Relaxed structures from a DFT study of interstitial B at the Σ3 (111)[1-10] symmetric tilt grain boundary in bcc W; one B atom per 0.17 nm² of boundary, pulled along its normal at 0 K with the lateral lattice held, 30-site bicrystal 4.5 Å across at its narrowest with boundaries 14 Å apart

They can include metastable forms, forms that only their symmetry keeps from distorting, and reference structures, such as a clean host or a free molecule. Many lattices were held, and may come from another functional. Learned potentials proposed many of the starting structures, and made any amorphous part.

A periodic cell (2 B and 30 W atoms), relaxed in RPBE with the lattice held, which leaves a tensile stress of 41.3 GPa along z:
32
Lattice="4.5238 0 0 2.2619 3.9177 0 0 0 35.2468" pbc="T T T"
W 4.514 0.514 -0.002
W 4.519 2.573 1.69
W 2.259 1.35 2.77
W 2.258 3.878 3.936
W 4.519 2.624 4.997
W 2.257 1.295 6.09
W 4.519 0.009 7.161
W 4.519 2.604 8.264
W 2.257 1.31 9.346
W 2.257 3.905 10.448
W 4.519 2.618 11.52
W 2.257 1.29 12.611
W 4.519 0.036 13.674
W 4.519 2.564 14.835
W 2.258 1.342 15.915
W 2.262 3.413 17.588
B 4.523 3.67 17.627
W 2.257 1.366 19.303
W 4.518 2.591 20.378
W 4.519 0.059 21.552
W 2.257 1.311 22.612
W 4.519 2.635 23.707
W 4.519 0.003 24.777
W 2.258 1.322 25.881
W 4.52 2.615 26.961
W 4.52 0.016 28.064
W 2.258 1.302 29.134
W 4.52 2.626 30.228
W 2.258 3.878 31.289
W 2.259 1.347 32.46
W 4.52 2.569 33.541
B 2.253 0.25 35.233

A periodic cell (30 W atoms), relaxed in r2SCAN with the lattice held, which leaves a compressive stress of 0.3 GPa along z:
30
Lattice="4.4875 0 0 2.2437 3.8862 0 0 0 28.1967" pbc="T T T"
W 4.486 0 0.007
W 4.483 2.591 1.253
W 2.24 1.295 2.016
W 4.484 0 2.911
W 4.484 2.591 3.876
W 2.24 1.296 4.761
W 4.484 0 5.672
W 4.484 2.591 6.604
W 2.24 1.296 7.509
W 4.484 0 8.441
W 4.484 2.591 9.352
W 2.24 1.296 10.237
W 4.483 0.001 11.203
W 4.484 2.592 12.097
W 2.24 1.296 12.859
W 4.486 0.001 14.106
W 2.244 1.297 15.352
W 4.488 2.593 16.115
W 0.001 0.002 17.009
W 2.245 1.297 17.975
W 4.489 2.593 18.859
W 0.001 0.001 19.77
W 2.245 1.297 20.702
W 4.489 2.592 21.607
W 0.001 0.001 22.539
W 2.245 1.296 23.45
W 4.488 2.591 24.335
W 0.001 0 25.301
W 2.245 1.296 26.195
W 4.489 2.591 26.958

A periodic cell (30 W atoms), relaxed in r2SCAN with the lattice held, which leaves a tensile stress of 10.9 GPa along z:
30
Lattice="4.4875 0 0 2.2437 3.8862 0 0 0 29.0426" pbc="T T T"
W 2.242 3.883 0.007
W 4.485 2.588 1.285
W 2.241 1.293 2.116
W 6.729 3.884 3.033
W 4.485 2.588 3.997
W 2.241 1.293 4.92
W 6.729 3.884 5.854
W 4.485 2.588 6.799
W 2.241 1.293 7.736
W 6.729 3.883 8.682
W 4.485 2.588 9.615
W 2.241 1.293 10.539
W 6.729 3.884 11.502
W 4.485 2.588 12.419
W 2.241 1.293 13.25
W 2.242 3.883 14.528
W 2.242 1.292 15.806
W 4.486 2.587 16.637
W 2.242 3.883 17.554
W 2.242 1.292 18.518
W 4.486 2.587 19.441
W 2.242 3.883 20.375
W 2.241 1.292 21.321
W 4.485 2.587 22.257
W 2.241 3.883 23.203
W 2.242 1.292 24.137
W 4.485 2.587 25.06
W 2.242 3.883 26.024
W 2.242 1.292 26.94
W 4.486 2.587 27.771

A periodic cell (30 W atoms), relaxed in r2SCAN with the lattice held, which leaves a tensile stress of 20.8 GPa along z:
30
Lattice="4.4875 0 0 2.2437 3.8862 0 0 0 29.8885" pbc="T T T"
W 4.486 0.003 0.005
W 4.486 2.594 1.313
W 2.243 1.298 2.207
W 4.486 0.003 3.151
W 4.486 2.594 4.12
W 2.243 1.298 5.076
W 4.486 0.003 6.032
W 4.487 2.594 6.997
W 2.243 1.298 7.959
W 4.487 0.003 8.924
W 4.487 2.594 9.88
W 2.243 1.298 10.835
W 4.487 0.003 11.804
W 4.487 2.594 12.749
W 2.243 1.299 13.642
W 4.486 0.004 14.949
W 2.243 1.3 16.257
W 4.486 2.595 17.151
W 4.486 0.005 18.095
W 2.242 1.3 19.064
W 4.486 2.595 20.02
W 4.486 0.005 20.976
W 2.242 1.3 21.941
W 4.485 2.595 22.903
W 4.486 0.004 23.868
W 2.242 1.3 24.824
W 4.486 2.595 25.78
W 4.486 0.004 26.749
W 2.242 1.299 27.693
W 4.486 2.594 28.586

A periodic cell (30 W atoms), relaxed in r2SCAN with the lattice held, which leaves a tensile stress of 28.8 GPa along z:
30
Lattice="4.4875 0 0 2.2437 3.8862 0 0 0 30.7344" pbc="T T T"
W 4.489 0.007 0.005
W 4.489 2.597 1.34
W 2.245 1.302 2.296
W 4.489 0.006 3.265
W 4.489 2.597 4.245
W 2.245 1.301 5.227
W 4.489 0.006 6.206
W 4.489 2.596 7.194
W 2.245 1.301 8.181
W 4.489 0.005 9.169
W 4.489 2.596 10.148
W 2.245 1.3 11.131
W 4.489 0.005 12.11
W 4.489 2.596 13.08
W 2.246 1.3 14.036
W 4.489 0.005 15.371
W 2.246 1.301 16.707
W 4.489 2.596 17.663
W 4.489 0.005 18.632
W 2.246 1.301 19.612
W 4.489 2.596 20.595
W 4.489 0.006 21.574
W 2.245 1.302 22.562
W 4.489 2.597 23.548
W 4.489 0.007 24.537
W 2.245 1.302 25.515
W 4.489 2.597 26.498
W 4.489 0.007 27.478
W 2.245 1.302 28.448
W 4.489 2.598 29.404

A periodic cell (30 W atoms), relaxed in r2SCAN with the lattice held, which leaves a tensile stress of 34.5 GPa along z:
30
Lattice="4.4875 0 0 2.2437 3.8862 0 0 0 31.5803" pbc="T T T"
W 0.003 0.004 0.001
W 4.491 2.594 1.361
W 2.247 1.299 2.376
W 0.004 0.004 3.372
W 4.492 2.594 4.364
W 2.248 1.299 5.373
W 0.005 0.004 6.375
W 4.492 2.594 7.391
W 2.249 1.299 8.401
W 0.005 0.003 9.417
W 4.492 2.594 10.419
W 2.248 1.299 11.429
W 0.004 0.004 12.42
W 4.492 2.594 13.417
W 2.248 1.299 14.431
W 0.003 0.003 15.791
W 2.247 1.299 17.152
W 4.491 2.595 18.166
W 0.003 0.004 19.162
W 2.247 1.299 20.154
W 4.49 2.595 21.164
W 0.003 0.004 22.166
W 2.246 1.3 23.182
W 4.49 2.595 24.192
W 0.003 0.004 25.208
W 2.247 1.3 26.21
W 4.49 2.595 27.22
W 0.003 0.004 28.211
W 2.247 1.299 29.207
W 4.491 2.594 30.222

A periodic cell (30 W atoms), relaxed in r2SCAN with the lattice held, which leaves a tensile stress of 38.9 GPa along z:
30
Lattice="4.4875 0 0 2.2437 3.8862 0 0 0 32.4262" pbc="T T T"
W 0.001 0 -0.003
W 4.488 2.591 1.383
W 2.244 1.296 2.452
W 0 0.001 3.476
W 4.488 2.592 4.481
W 2.244 1.296 5.516
W 0.001 0 6.539
W 4.488 2.591 7.584
W 2.245 1.296 8.621
W 0.001 0 9.666
W 4.489 2.592 10.69
W 2.246 1.296 11.725
W 0.003 0.001 12.73
W 4.49 2.592 13.755
W 2.247 1.297 14.825
W 0.004 0.002 16.211
W 2.247 1.298 17.596
W 4.492 2.593 18.667
W 0.005 0.004 19.69
W 2.248 1.299 20.695
W 4.492 2.594 21.73
W 0.004 0.003 22.754
W 2.248 1.299 23.798
W 4.491 2.594 24.835
W 0.004 0.002 25.88
W 2.247 1.298 26.903
W 4.49 2.593 27.938
W 0.003 0.002 28.943
W 2.246 1.297 29.968
W 4.489 2.592 31.038

A periodic cell (30 W atoms), relaxed in r2SCAN with the lattice held, which leaves a tensile stress of 42.6 GPa along z:
30
Lattice="4.4875 0 0 2.2437 3.8862 0 0 0 33.2721" pbc="T T T"
W 2.245 3.884 -0.002
W 4.49 2.59 1.41
W 2.248 1.295 2.537
W 2.247 3.885 3.59
W 4.491 2.59 4.612
W 2.248 1.294 5.67
W 2.248 3.886 6.714
W 4.492 2.59 7.786
W 2.248 1.294 8.846
W 2.248 3.885 9.918
W 4.492 2.59 10.961
W 2.248 1.294 12.02
W 2.248 3.885 13.042
W 4.491 2.589 14.095
W 2.246 1.294 15.223
W 2.244 3.885 16.634
W 2.245 1.294 18.045
W 4.488 2.589 19.174
W 2.245 3.884 20.226
W 2.244 1.293 21.249
W 4.489 2.588 22.307
W 2.245 3.884 23.35
W 2.245 1.293 24.422
W 4.489 2.588 25.482
W 2.245 3.884 26.554
W 2.245 1.293 27.598
W 4.489 2.589 28.656
W 2.246 3.884 29.678
W 2.245 1.294 30.731
W 4.49 2.59 31.859

A periodic cell (30 W atoms), relaxed in r2SCAN with the lattice held, which leaves a tensile stress of 45.3 GPa along z:
30
Lattice="4.4875 0 0 2.2437 3.8862 0 0 0 34.1181" pbc="T T T"
W 2.247 3.886 -0.002
W 4.491 2.59 1.436
W 2.248 1.294 2.624
W 2.248 3.885 3.708
W 4.492 2.589 4.75
W 2.248 1.293 5.831
W 2.248 3.884 6.891
W 4.492 2.588 7.988
W 2.248 1.292 9.067
W 2.248 3.883 10.164
W 4.492 2.588 11.224
W 2.248 1.292 12.305
W 2.248 3.883 13.348
W 4.492 2.588 14.431
W 2.248 1.293 15.619
W 2.247 3.884 17.054
W 2.247 1.294 18.495
W 4.489 2.59 19.683
W 2.246 3.885 20.767
W 2.245 1.294 21.809
W 4.489 2.59 22.89
W 2.245 3.886 23.95
W 2.245 1.295 25.047
W 4.489 2.591 26.126
W 0.001 0 27.223
W 2.245 1.295 28.283
W 4.489 2.591 29.364
W 0.002 0 30.407
W 2.246 1.296 31.49
W 4.489 2.591 32.678

A periodic cell (30 W atoms), relaxed in r2SCAN with the lattice held, which leaves a tensile stress of 46.3 GPa along z:
30
Lattice="4.4875 0 0 2.2437 3.8862 0 0 0 34.541" pbc="T T T"
W 0.014 0.002 0
W 4.496 2.59 1.452
W 2.252 1.296 2.671
W 0.009 0 3.773
W 4.496 2.592 4.829
W 2.251 1.297 5.921
W 0.007 0.001 6.989
W 4.495 2.593 8.094
W 2.251 1.297 9.178
W 0.008 0.002 10.282
W 4.495 2.592 11.351
W 2.251 1.297 12.442
W 0.008 0 13.498
W 4.495 2.591 14.6
W 2.252 1.294 15.817
W 0.011 0 17.254
W 2.252 1.293 18.719
W 4.496 2.588 19.939
W 2.252 3.883 21.042
W 2.252 1.292 22.097
W 4.495 2.588 23.19
W 2.251 3.883 24.258
W 2.25 1.292 25.365
W 4.494 2.588 26.449
W 2.251 3.883 27.555
W 2.25 1.293 28.624
W 4.494 2.588 29.716
W 2.251 3.884 30.772
W 2.251 1.293 31.874
W 4.496 2.589 33.092

A periodic cell (30 W atoms), relaxed in r2SCAN with the lattice held, which leaves a tensile stress of 46.7 GPa along z:
30
Lattice="4.4875 0 0 2.2437 3.8862 0 0 0 34.7525" pbc="T T T"
W 4.493 2.586 1.457
W 2.25 1.292 2.695
W 2.249 3.882 3.809
W 4.493 2.588 4.869
W 2.249 1.292 5.969
W 2.249 3.883 7.039
W 4.493 2.588 8.148
W 2.249 1.293 9.235
W 2.249 3.883 10.342
W 4.494 2.587 11.415
W 2.249 1.292 12.512
W 2.25 3.881 13.576
W 4.494 2.585 14.688
W 2.25 1.289 15.919
W 0.011 0.001 17.357
W 2.249 1.289 18.835
W 4.493 2.583 20.073
W 2.25 3.879 21.187
W 2.25 1.288 22.248
W 4.493 2.583 23.347
W 2.25 3.88 24.419
W 2.249 1.288 25.527
W 4.493 2.584 26.614
W 2.249 3.879 27.72
W 2.249 1.289 28.794
W 4.493 2.585 29.89
W 2.25 3.881 30.953
W 2.249 1.289 32.065
W 4.493 2.587 33.295
W 0 0 34.722

A periodic cell (30 W atoms), relaxed in PBEsol with the lattice held, which leaves a tensile stress of 0.6 GPa along z:
30
Lattice="4.4637 0 0 2.2319 3.8657 0 0 0 28.0475" pbc="T T T"
W 6.692 3.864 -0.002
W 4.455 2.578 1.238
W 2.223 1.289 1.973
W 4.454 0.001 2.884
W 4.454 2.578 3.842
W 2.222 1.289 4.725
W 4.454 0.001 5.632
W 4.454 2.578 6.561
W 2.222 1.29 7.459
W 4.454 0.001 8.388
W 4.454 2.578 9.294
W 2.223 1.289 10.178
W 4.455 0.001 11.136
W 4.455 2.577 12.047
W 2.223 1.289 12.781
W 6.693 3.864 14.022
W 2.234 1.284 15.262
W 4.466 2.572 15.997
W 2.235 3.861 16.907
W 2.235 1.284 17.865
W 4.467 2.572 18.749
W 2.235 3.86 19.655
W 2.235 1.283 20.584
W 4.467 2.572 21.482
W 2.235 3.861 22.411
W 2.235 1.284 23.318
W 4.466 2.572 24.202
W 2.234 3.861 25.16
W 2.234 1.284 26.07
W 4.466 2.573 26.805

A periodic cell (30 W atoms), relaxed in PBEsol with the lattice held, which leaves a tensile stress of 11.8 GPa along z:
30
Lattice="4.4637 0 0 2.2319 3.8657 0 0 0 28.8889" pbc="T T T"
W 4.452 0 -0.002
W 4.452 2.577 1.272
W 2.221 1.288 2.085
W 4.452 0 3.002
W 4.452 2.577 3.964
W 2.221 1.289 4.882
W 4.453 0 5.812
W 4.453 2.577 6.754
W 2.221 1.288 7.687
W 4.453 0 8.629
W 4.453 2.577 9.559
W 2.221 1.288 10.478
W 6.685 3.865 11.439
W 4.453 2.577 12.356
W 2.221 1.288 13.17
W 6.684 3.865 14.443
W 2.22 1.287 15.716
W 4.452 2.576 16.53
W 6.684 3.864 17.447
W 2.22 1.287 18.408
W 4.452 2.576 19.326
W 6.685 3.865 20.257
W 2.221 1.287 21.199
W 4.453 2.576 22.132
W 6.685 3.865 23.074
W 2.221 1.288 24.004
W 4.453 2.576 24.922
W 6.684 3.865 25.883
W 2.221 1.288 26.8
W 4.452 2.576 27.614

A periodic cell (30 W atoms), relaxed in PBEsol with the lattice held, which leaves a tensile stress of 21.4 GPa along z:
30
Lattice="4.4637 0 0 2.2319 3.8657 0 0 0 29.7303" pbc="T T T"
W 6.684 3.864 0.001
W 4.451 2.575 1.303
W 2.219 1.286 2.18
W 6.682 3.863 3.121
W 4.451 2.575 4.088
W 2.219 1.286 5.038
W 6.682 3.863 5.992
W 4.451 2.575 6.953
W 2.219 1.286 7.913
W 6.683 3.863 8.874
W 4.451 2.575 9.828
W 2.219 1.286 10.778
W 6.683 3.864 11.745
W 4.451 2.575 12.686
W 2.219 1.287 13.563
W 6.684 3.864 14.865
W 2.221 1.288 16.168
W 4.453 2.576 17.045
W 6.685 3.865 17.986
W 2.221 1.288 18.953
W 4.453 2.576 19.903
W 6.685 3.865 20.857
W 2.222 1.288 21.818
W 4.454 2.576 22.778
W 6.686 3.865 23.739
W 2.222 1.288 24.693
W 4.454 2.576 25.643
W 6.685 3.865 26.61
W 2.221 1.288 27.551
W 4.453 2.576 28.428

A periodic cell (30 W atoms), relaxed in PBEsol with the lattice held, which leaves a tensile stress of 29.3 GPa along z:
30
Lattice="4.4637 0 0 2.2319 3.8657 0 0 0 30.5717" pbc="T T T"
W 4.45 2.572 1.326
W 2.218 1.284 2.267
W 6.682 3.861 3.23
W 4.45 2.572 4.209
W 2.218 1.284 5.185
W 6.682 3.861 6.162
W 4.45 2.572 7.144
W 2.218 1.284 8.131
W 6.682 3.861 9.113
W 4.45 2.572 10.09
W 2.218 1.283 11.066
W 6.682 3.86 12.045
W 4.45 2.572 13.008
W 2.218 1.283 13.949
W 6.682 3.86 15.281
W 2.219 1.284 16.611
W 4.45 2.573 17.553
W 6.682 3.862 18.516
W 2.219 1.285 19.495
W 4.451 2.573 20.471
W 6.683 3.862 21.447
W 2.219 1.285 22.43
W 4.45 2.573 23.417
W 6.682 3.862 24.399
W 2.219 1.285 25.376
W 4.45 2.573 26.352
W 6.682 3.862 27.331
W 2.219 1.285 28.293
W 4.45 2.573 29.236
W 6.682 3.861 30.565

A periodic cell (30 W atoms), relaxed in PBEsol with the lattice held, which leaves a tensile stress of 35.3 GPa along z:
30
Lattice="4.4637 0 0 2.2319 3.8657 0 0 0 31.4132" pbc="T T T"
W 4.453 2.575 1.347
W 2.221 1.286 2.35
W 6.684 3.863 3.337
W 4.453 2.574 4.329
W 2.221 1.286 5.33
W 6.685 3.863 6.329
W 4.453 2.574 7.338
W 2.222 1.286 8.348
W 6.685 3.863 9.357
W 4.454 2.575 10.357
W 2.222 1.286 11.357
W 6.686 3.863 12.349
W 4.454 2.575 13.336
W 2.222 1.286 14.339
W 6.685 3.862 15.697
W 2.221 1.286 17.054
W 4.453 2.575 18.057
W 6.685 3.863 19.044
W 2.221 1.286 20.036
W 4.453 2.574 21.036
W 6.685 3.863 22.036
W 2.221 1.286 23.044
W 4.454 2.575 24.055
W 6.686 3.863 25.064
W 2.222 1.286 26.063
W 4.454 2.575 27.063
W 6.686 3.864 28.055
W 2.222 1.287 29.042
W 4.454 2.575 30.046
W 6.684 3.863 31.402

A periodic cell (30 W atoms), relaxed in PBEsol with the lattice held, which leaves a tensile stress of 39.7 GPa along z:
30
Lattice="4.4637 0 0 2.2319 3.8657 0 0 0 32.2546" pbc="T T T"
W 4.455 2.57 1.368
W 2.223 1.281 2.429
W 6.686 3.858 3.443
W 4.454 2.569 4.448
W 2.222 1.281 5.472
W 6.686 3.858 6.492
W 4.454 2.57 7.53
W 2.222 1.281 8.566
W 6.686 3.858 9.604
W 4.454 2.57 10.624
W 2.223 1.281 11.648
W 6.687 3.858 12.653
W 4.455 2.57 13.667
W 2.223 1.282 14.729
W 6.688 3.858 16.111
W 2.223 1.282 17.495
W 4.455 2.57 18.557
W 6.687 3.859 19.57
W 2.223 1.282 20.576
W 4.455 2.57 21.599
W 6.687 3.859 22.62
W 2.223 1.282 23.657
W 4.454 2.57 24.693
W 6.686 3.858 25.731
W 2.223 1.281 26.752
W 4.455 2.57 27.775
W 6.687 3.859 28.781
W 2.223 1.282 29.795
W 4.455 2.57 30.856
W 6.687 3.859 32.239

A periodic cell (30 W atoms), relaxed in PBEsol with the lattice held, which leaves a tensile stress of 43.4 GPa along z:
30
Lattice="4.4637 0 0 2.2319 3.8657 0 0 0 33.096" pbc="T T T"
W 4.452 2.567 1.393
W 2.22 1.279 2.517
W 6.683 3.856 3.56
W 4.451 2.568 4.58
W 2.22 1.279 5.627
W 6.684 3.855 6.665
W 4.452 2.567 7.729
W 2.22 1.278 8.786
W 6.684 3.855 9.851
W 4.452 2.567 10.889
W 2.22 1.278 11.936
W 6.684 3.856 12.956
W 4.452 2.567 13.999
W 2.22 1.278 15.123
W 6.684 3.854 16.532
W 2.22 1.278 17.941
W 4.452 2.567 19.065
W 6.684 3.855 20.108
W 2.22 1.278 21.128
W 4.452 2.566 22.175
W 6.684 3.855 23.213
W 2.22 1.278 24.277
W 4.452 2.567 25.334
W 6.684 3.855 26.399
W 2.22 1.278 27.437
W 4.452 2.567 28.484
W 6.684 3.856 29.504
W 2.22 1.279 30.547
W 4.452 2.567 31.671
W 6.682 3.856 33.083

A periodic cell (30 W atoms), relaxed in PBEsol with the lattice held, which leaves a tensile stress of 46.0 GPa along z:
30
Lattice="4.4637 0 0 2.2319 3.8657 0 0 0 33.9375" pbc="T T T"
W 4.449 2.565 1.416
W 2.216 1.277 2.606
W 6.68 3.854 3.681
W 4.448 2.566 4.724
W 2.217 1.277 5.795
W 6.68 3.854 6.847
W 4.449 2.565 7.932
W 2.217 1.277 9.003
W 6.68 3.854 10.088
W 4.449 2.565 11.141
W 2.216 1.277 12.212
W 6.68 3.854 13.255
W 4.448 2.565 14.33
W 2.217 1.277 15.519
W 6.677 3.852 16.946
W 2.217 1.276 18.384
W 4.448 2.565 19.575
W 6.681 3.853 20.65
W 2.217 1.276 21.693
W 4.449 2.565 22.765
W 6.681 3.853 23.816
W 2.217 1.276 24.902
W 4.449 2.564 25.972
W 6.681 3.853 27.058
W 2.217 1.276 28.11
W 4.449 2.564 29.181
W 6.68 3.853 30.224
W 2.217 1.276 31.299
W 4.449 2.565 32.489
W 6.682 3.853 33.921

A periodic cell (30 W atoms), relaxed in PBEsol with the lattice held, which leaves a tensile stress of 46.8 GPa along z:
30
Lattice="4.4637 0 0 2.2319 3.8657 0 0 0 34.3582" pbc="T T T"
W 4.452 2.562 1.422
W 2.218 1.274 2.645
W 6.683 3.85 3.74
W 4.451 2.562 4.797
W 2.219 1.273 5.88
W 6.683 3.851 6.939
W 4.451 2.562 8.032
W 2.219 1.274 9.106
W 6.683 3.851 10.198
W 4.451 2.562 11.257
W 2.22 1.274 12.34
W 6.684 3.851 13.398
W 4.452 2.563 14.491
W 2.22 1.274 15.715
W 2.22 3.845 17.154
W 2.221 1.274 18.601
W 4.452 2.563 19.824
W 6.684 3.851 20.918
W 2.22 1.274 21.975
W 4.452 2.563 23.059
W 6.684 3.851 24.118
W 2.22 1.275 25.211
W 4.452 2.563 26.284
W 6.683 3.852 27.377
W 2.22 1.275 28.435
W 4.452 2.563 29.52
W 6.684 3.852 30.576
W 2.22 1.274 31.671
W 4.452 2.563 32.894
W 2.225 3.848 34.341

A periodic cell (30 W atoms), relaxed in PBEsol with the lattice held, which leaves a tensile stress of 47.2 GPa along z:
30
Lattice="4.4637 0 0 2.2319 3.8657 0 0 0 34.5685" pbc="T T T"
W 4.454 2.56 1.425
W 2.222 1.272 2.663
W 6.685 3.849 3.768
W 4.454 2.561 4.831
W 2.222 1.272 5.921
W 6.686 3.85 6.982
W 4.454 2.56 8.079
W 2.222 1.272 9.154
W 6.686 3.849 10.252
W 4.453 2.561 11.311
W 2.222 1.273 12.404
W 6.685 3.849 13.466
W 4.454 2.562 14.573
W 2.22 1.273 15.82
W 2.221 3.844 17.309
W 2.222 1.272 18.721
W 4.452 2.563 19.956
W 6.685 3.851 21.057
W 2.221 1.274 22.123
W 4.453 2.563 23.209
W 6.684 3.851 24.273
W 2.22 1.274 25.368
W 4.452 2.562 26.443
W 6.684 3.851 27.538
W 2.22 1.274 28.6
W 4.452 2.562 29.69
W 6.684 3.85 30.753
W 2.22 1.274 31.856
W 4.452 2.561 33.096
W 2.22 3.844 34.554

A periodic cell (30 W atoms), relaxed in RPBE with the lattice held, which leaves a compressive stress of 0.1 GPa along z:
30
Lattice="4.5238 0 0 2.2619 3.9177 0 0 0 28.4248" pbc="T T T"
W 6.782 3.913 0.003
W 4.513 2.607 1.261
W 2.251 1.301 2.023
W 6.775 3.913 2.93
W 4.513 2.607 3.904
W 2.251 1.301 4.795
W 6.775 3.913 5.713
W 4.513 2.607 6.654
W 2.251 1.301 7.565
W 6.775 3.913 8.505
W 4.513 2.607 9.423
W 2.252 1.301 10.315
W 6.775 3.913 11.289
W 4.514 2.607 12.196
W 2.252 1.301 12.957
W 6.782 3.913 14.216
W 2.265 1.302 15.473
W 4.527 2.608 16.235
W 2.266 3.914 17.142
W 2.266 1.302 18.116
W 4.528 2.608 19.007
W 2.266 3.914 19.926
W 2.266 1.302 20.866
W 4.528 2.608 21.777
W 2.267 3.914 22.717
W 2.267 1.302 23.636
W 4.528 2.608 24.527
W 2.267 3.914 25.501
W 2.266 1.302 26.408
W 4.528 2.608 27.17

A periodic cell (30 W atoms), relaxed in RPBE with the lattice held, which leaves a tensile stress of 10.3 GPa along z:
30
Lattice="4.5238 0 0 2.2619 3.9177 0 0 0 29.2776" pbc="T T T"
W 6.782 3.912 0.002
W 4.519 2.607 1.292
W 2.257 1.301 2.126
W 6.781 3.913 3.05
W 4.519 2.607 4.024
W 2.257 1.301 4.953
W 6.781 3.913 5.895
W 4.519 2.607 6.849
W 2.257 1.302 7.794
W 6.781 3.913 8.748
W 4.519 2.608 9.69
W 2.257 1.302 10.619
W 6.781 3.914 11.593
W 4.519 2.608 12.517
W 2.257 1.302 13.351
W 6.782 3.912 14.641
W 2.259 1.299 15.931
W 4.521 2.605 16.764
W 2.259 3.91 17.689
W 2.259 1.299 18.663
W 4.521 2.604 19.592
W 2.259 3.91 20.534
W 2.259 1.299 21.488
W 4.52 2.605 22.433
W 2.258 3.91 23.387
W 2.259 1.299 24.329
W 4.52 2.605 25.258
W 2.259 3.911 26.232
W 2.259 1.299 27.156
W 4.521 2.605 27.989

A periodic cell (30 W atoms), relaxed in RPBE with the lattice held, which leaves a tensile stress of 19.2 GPa along z:
30
Lattice="4.5238 0 0 2.2619 3.9177 0 0 0 30.1303" pbc="T T T"
W 2.26 3.906 -0.003
W 4.522 2.6 1.318
W 2.26 1.295 2.215
W 2.26 3.906 3.165
W 4.522 2.6 4.144
W 2.261 1.294 5.106
W 2.26 3.906 6.071
W 4.522 2.6 7.044
W 2.26 1.294 8.016
W 2.26 3.906 8.989
W 4.522 2.6 9.954
W 2.26 1.294 10.916
W 2.261 3.906 11.895
W 4.522 2.6 12.845
W 2.261 1.294 13.742
W 2.26 3.906 15.062
W 2.259 1.295 16.383
W 4.521 2.601 17.28
W 2.259 3.907 18.23
W 2.26 1.295 19.209
W 4.522 2.601 20.171
W 2.26 3.907 21.136
W 2.26 1.295 22.109
W 4.521 2.601 23.082
W 2.26 3.907 24.055
W 2.26 1.295 25.019
W 4.521 2.601 25.981
W 2.26 3.907 26.96
W 2.26 1.295 27.911
W 4.522 2.601 28.808

A periodic cell (30 W atoms), relaxed in RPBE with the lattice held, which leaves a tensile stress of 26.5 GPa along z:
30
Lattice="4.5238 0 0 2.2619 3.9177 0 0 0 30.983" pbc="T T T"
W 2.258 3.906 -0.001
W 4.52 2.601 1.346
W 2.258 1.295 2.309
W 2.258 3.907 3.284
W 4.52 2.601 4.274
W 2.258 1.295 5.262
W 2.258 3.907 6.25
W 4.52 2.601 7.245
W 2.258 1.295 8.243
W 2.258 3.907 9.238
W 4.52 2.601 10.227
W 2.258 1.295 11.215
W 2.258 3.907 12.205
W 4.52 2.601 13.18
W 2.258 1.295 14.142
W 2.257 3.907 15.49
W 2.258 1.295 16.838
W 4.52 2.601 17.8
W 2.258 3.907 18.775
W 2.258 1.295 19.765
W 4.52 2.601 20.753
W 2.258 3.907 21.742
W 2.258 1.295 22.737
W 4.52 2.601 23.735
W 2.258 3.907 24.73
W 2.258 1.295 25.718
W 4.52 2.601 26.707
W 2.258 3.907 27.696
W 2.258 1.295 28.671
W 4.52 2.601 29.633

A periodic cell (30 W atoms), relaxed in RPBE with the lattice held, which leaves a tensile stress of 31.8 GPa along z:
30
Lattice="4.5238 0 0 2.2619 3.9177 0 0 0 31.8358" pbc="T T T"
W 4.517 2.607 1.368
W 2.255 1.301 2.392
W 6.778 3.912 3.392
W 4.517 2.606 4.395
W 2.255 1.3 5.409
W 6.779 3.912 6.419
W 4.517 2.606 7.442
W 2.255 1.3 8.464
W 6.779 3.912 9.487
W 4.517 2.606 10.498
W 2.255 1.3 11.511
W 6.779 3.912 12.514
W 4.517 2.606 13.514
W 2.255 1.301 14.539
W 6.778 3.912 15.912
W 2.255 1.3 17.286
W 4.517 2.606 18.31
W 6.779 3.912 19.31
W 2.255 1.301 20.313
W 4.517 2.606 21.327
W 6.779 3.912 22.337
W 2.255 1.3 23.36
W 4.517 2.606 24.382
W 6.779 3.912 25.405
W 2.255 1.301 26.416
W 4.517 2.607 27.429
W 6.779 3.912 28.432
W 2.255 1.301 29.432
W 4.517 2.606 30.457
W 6.779 3.913 31.829

A periodic cell (30 W atoms), relaxed in RPBE with the lattice held, which leaves a tensile stress of 35.7 GPa along z:
30
Lattice="4.5238 0 0 2.2619 3.9177 0 0 0 32.6885" pbc="T T T"
W 4.513 2.604 1.393
W 2.251 1.298 2.476
W 6.775 3.91 3.504
W 4.513 2.604 4.521
W 2.251 1.298 5.558
W 6.775 3.91 6.59
W 4.513 2.604 7.642
W 2.251 1.298 8.689
W 6.775 3.91 9.74
W 4.513 2.604 10.773
W 2.251 1.299 11.81
W 6.775 3.91 12.827
W 4.513 2.604 13.855
W 2.251 1.298 14.938
W 6.776 3.91 16.338
W 2.251 1.298 17.736
W 4.513 2.604 18.82
W 6.775 3.91 19.848
W 2.251 1.298 20.865
W 4.513 2.604 21.902
W 6.775 3.91 22.935
W 2.251 1.298 23.986
W 4.513 2.604 25.033
W 6.775 3.91 26.085
W 2.251 1.298 27.117
W 4.513 2.604 28.154
W 6.775 3.91 29.171
W 2.251 1.298 30.2
W 4.513 2.604 31.283
W 6.776 3.91 32.682

A periodic cell (30 W atoms), relaxed in RPBE with the lattice held, which leaves a tensile stress of 39.0 GPa along z:
30
Lattice="4.5238 0 0 2.2619 3.9177 0 0 0 33.5413" pbc="T T T"
W 4.521 2.61 1.417
W 2.258 1.304 2.564
W 6.782 3.916 3.621
W 4.52 2.61 4.654
W 2.259 1.305 5.714
W 6.782 3.916 6.764
W 4.52 2.61 7.843
W 2.258 1.304 8.912
W 6.782 3.916 9.991
W 4.52 2.61 11.04
W 2.258 1.304 12.101
W 6.782 3.916 13.133
W 4.52 2.61 14.191
W 2.259 1.305 15.338
W 4.522 0.001 16.764
W 2.259 1.305 18.188
W 4.52 2.61 19.335
W 6.782 3.916 20.392
W 2.259 1.304 21.425
W 4.521 2.61 22.485
W 6.783 3.916 23.535
W 2.259 1.304 24.614
W 4.52 2.61 25.683
W 6.782 3.916 26.762
W 2.258 1.304 27.811
W 4.52 2.61 28.872
W 6.782 3.916 29.904
W 2.259 1.304 30.962
W 4.52 2.61 32.109
W 2.261 3.913 33.536
